Relaxed structures: Im-3m Nb(110) on R-3m CuInO2(01-12)

8 cells of Nb(110) on 3 of CuInO2(01-12), with [001] along [2-1-10]; the film is strained by +0.1% and −1.9% in the plane and +1.7% along its normal. The learned potential PET-MAD placed the film on the substrate, for up to three pairs of terminations. DFT then relaxed up to 6 Å on each side of the interface, with the rest of the substrate held and the rest of the film rigid, and the same atoms of each slab alone.

The interface (Cu27In27Nb40O54), relaxed in r2SCAN+rVV10:
148
Lattice="3.2993 0 0 0 18.2744 0 0 0 48" pbc="T T F"
O 0 0.641 6.841
O 0 6.732 6.841
O 0 12.824 6.841
In 1.65 1.771 7.441
Cu 0.001 5.005 7.437
In 1.65 7.862 7.441
Cu 0.001 11.096 7.437
In 1.65 13.954 7.441
Cu 0.001 17.187 7.437
O 0.001 3.211 7.864
O 0.001 9.302 7.864
O 0.001 15.394 7.864
O 1.65 1.597 9.589
O 1.65 7.688 9.589
O 1.65 13.779 9.589
In 0 2.924 10.052
In 0 9.015 10.052
In 0 15.107 10.052
Cu 1.652 5.954 10.152
Cu 1.652 12.046 10.152
Cu 1.652 18.137 10.152
O 1.65 4.205 10.647
O 1.65 10.296 10.647
O 1.65 16.388 10.647
O 0 2.47 12.2
O 0 8.562 12.2
O 0 14.653 12.2
Cu 0 0.731 12.772
In 1.65 3.776 12.772
Cu 0 6.822 12.772
In 1.65 9.868 12.772
Cu 0 12.914 12.772
In 1.65 15.959 12.772
O 0 5.083 13.345
O 0 11.174 13.345
O 0 17.266 13.345
O 1.65 3.364 14.914
O 1.65 9.455 14.914
O 1.65 15.546 14.914
Cu 1.65 1.624 15.486
In 0 4.67 15.486
Cu 1.65 7.715 15.486
In 0 10.761 15.486
Cu 1.65 13.807 15.486
In 0 16.853 15.486
O 1.65 5.976 16.059
O 1.65 12.068 16.059
O 1.65 18.159 16.059
O 0 4.257 17.628
O 0 10.348 17.628
O 0 16.44 17.628
Cu 0 2.518 18.2
In 1.65 5.563 18.2
Cu 0 8.609 18.2
In 1.65 11.655 18.2
Cu 0 14.701 18.2
In 1.65 17.746 18.2
O 0 0.778 18.773
O 0 6.87 18.773
O 0 12.961 18.773
O 1.65 5.151 20.341
O 1.65 11.242 20.341
O 1.65 17.333 20.341
In 0 0.365 20.914
Cu 1.65 3.411 20.914
In 0 6.457 20.914
Cu 1.65 9.502 20.914
In 0 12.548 20.914
Cu 1.65 15.594 20.914
O 1.65 1.672 21.487
O 1.65 7.763 21.487
O 1.65 13.855 21.487
O 0 6.044 23.055
O 0 12.135 23.055
O 0 18.227 23.055
In 1.65 1.259 23.628
Cu 0 4.304 23.628
In 1.65 7.35 23.628
Cu 0 10.396 23.628
In 1.65 13.442 23.628
Cu 0 16.487 23.628
O 0 2.565 24.201
O 0 8.656 24.201
O 0 14.748 24.201
O 1.679 0.937 25.765
O 1.678 6.923 25.779
O 1.583 12.996 25.779
In 0.043 2.27 26.347
In 0.037 8.275 26.321
In 3.207 14.362 26.298
Cu 1.65 11.276 26.404
Cu 1.588 17.483 26.386
Cu 1.689 5.219 26.521
O 1.538 15.693 26.716
O 1.7 9.565 27.059
O 1.707 3.494 27.178
O 0.09 1.447 28.304
O 0.051 7.724 28.355
O 3.086 14.261 28.405
Cu 3.265 17.808 28.64
In 1.425 15.653 28.974
In 1.755 2.463 29.245
In 1.71 8.925 29.195
Cu 0.34 6.204 29.277
Cu 2.71 12.884 29.454
O 0.566 4.835 30.421
O 2.413 11.549 30.594
O 2.482 17.933 30.56
Nb 2.217 5.554 31.745
Nb 0.761 16.994 31.672
Nb 0.594 3.292 31.844
Nb 0.618 7.817 31.77
Nb 2.518 14.638 31.803
Nb 2.321 1.1 31.924
Nb 2.352 9.99 31.894
Nb 0.788 12.354 31.867
Nb 0.636 5.563 34.145
Nb 0.764 14.708 34.095
Nb 2.394 16.979 34.111
Nb 0.68 1.013 34.195
Nb 2.297 3.285 34.204
Nb 2.313 7.79 34.162
Nb 0.705 10.055 34.198
Nb 2.395 12.403 34.186
Nb 2.347 0.984 36.523
Nb 0.697 3.268 36.523
Nb 2.347 5.552 36.523
Nb 0.697 7.837 36.523
Nb 2.347 10.121 36.523
Nb 0.697 12.405 36.523
Nb 2.347 14.69 36.523
Nb 0.697 16.974 36.523
Nb 0.695 0.986 38.901
Nb 2.344 3.27 38.901
Nb 0.695 5.554 38.901
Nb 2.344 7.839 38.901
Nb 0.695 10.123 38.901
Nb 2.344 12.407 38.901
Nb 0.695 14.692 38.901
Nb 2.344 16.976 38.901
Nb 2.337 0.987 41.155
Nb 0.688 3.271 41.155
Nb 2.337 5.555 41.155
Nb 0.688 7.84 41.155
Nb 2.337 10.124 41.155
Nb 0.688 12.408 41.155
Nb 2.337 14.692 41.155
Nb 0.688 16.977 41.155

The strained slab of Im-3m Nb(110) alone (Nb40), relaxed in r2SCAN+rVV10:
40
Lattice="3.2993 0 0 0 18.2744 0 0 0 22.4" pbc="T T F"
Nb 2.321 1.001 6.555
Nb 0.668 3.29 6.556
Nb 2.317 5.569 6.555
Nb 0.667 7.859 6.556
Nb 2.318 10.138 6.554
Nb 0.67 12.426 6.556
Nb 2.322 14.707 6.555
Nb 0.673 16.995 6.556
Nb 0.679 1.003 8.826
Nb 2.328 3.288 8.827
Nb 0.677 5.571 8.827
Nb 2.327 7.856 8.826
Nb 0.678 10.14 8.826
Nb 2.329 12.425 8.827
Nb 0.68 14.709 8.826
Nb 2.33 16.994 8.827
Nb 2.337 1.003 11.198
Nb 0.687 3.287 11.198
Nb 2.337 5.571 11.198
Nb 0.687 7.856 11.198
Nb 2.337 10.14 11.198
Nb 0.687 12.424 11.198
Nb 2.337 14.709 11.198
Nb 0.687 16.993 11.198
Nb 0.684 1.005 13.576
Nb 2.334 3.289 13.576
Nb 0.684 5.574 13.576
Nb 2.334 7.858 13.576
Nb 0.684 10.142 13.576
Nb 2.334 12.426 13.576
Nb 0.684 14.711 13.576
Nb 2.334 16.995 13.576
Nb 2.327 1.006 15.831
Nb 0.677 3.29 15.831
Nb 2.327 5.574 15.831
Nb 0.677 7.859 15.831
Nb 2.327 10.143 15.831
Nb 0.677 12.427 15.831
Nb 2.327 14.711 15.831
Nb 0.677 16.996 15.831
